Relaxed surfaces of MnIr4Ge (P-3m1)

Miller indices refer to the conventional cell with roughly a = 2.7 Å, c = 12.9 Å. A slab's termination, or an adsorbate's site, needn't be the most stable one. Unless it was free, the lattice is the bulk crystal's, which may come from another functional.

A (0001) slab (4 Ge, 16 Ir and 4 Mn atoms, net moment 0.4 μB), relaxed in r2SCAN:
24
Lattice="4.8109 0 0 0 5.5951 0 0 0 26.9364" pbc="T T F"
Ge 4.781 0.163 7.222
Ge 2.377 4.039 7.227
Ir 4.028 4.189 9.145
Ir 1.623 0.003 9.151
Ir 4.058 1.421 9.191
Ir 1.648 2.77 9.188
Ir 0.804 1.398 11.444
Ir 3.214 2.796 11.434
Ir 0.837 4.194 11.392
Ir 3.251 5.59 11.404
Mn 0.036 0 13.468
Mn 2.446 1.391 13.473
Mn 0.036 2.798 13.468
Mn 2.438 4.204 13.463
Ir 1.633 0.005 15.532
Ir 4.047 1.401 15.545
Ir 1.67 2.799 15.503
Ir 4.079 4.197 15.492
Ir 3.236 2.825 17.748
Ir 0.826 4.174 17.745
Ir 0.855 1.406 17.791
Ir 3.26 5.592 17.786
Ge 2.507 1.556 19.709
Ge 0.103 5.432 19.714

A (0001) slab (2 Ge, 8 Ir and 2 Mn atoms), relaxed in r2SCAN with the first 4 atoms held:
12
Lattice="2.7975 0 0 0 4.8109 0 0 0 24.6382" pbc="T T F"
Ir 0 1.656 11.267
Ir 1.399 4.062 11.267
Ir 1.399 0.858 13.565
Ir 0 3.264 13.565
Ir 1.399 0.809 7.226
Ir 0 3.214 7.226
Mn 0 0.03 9.204
Mn 1.399 2.435 9.204
Ge 0 0.056 15.482
Ge 1.399 2.462 15.482
Ir 0 1.659 17.374
Ir 1.399 4.064 17.374
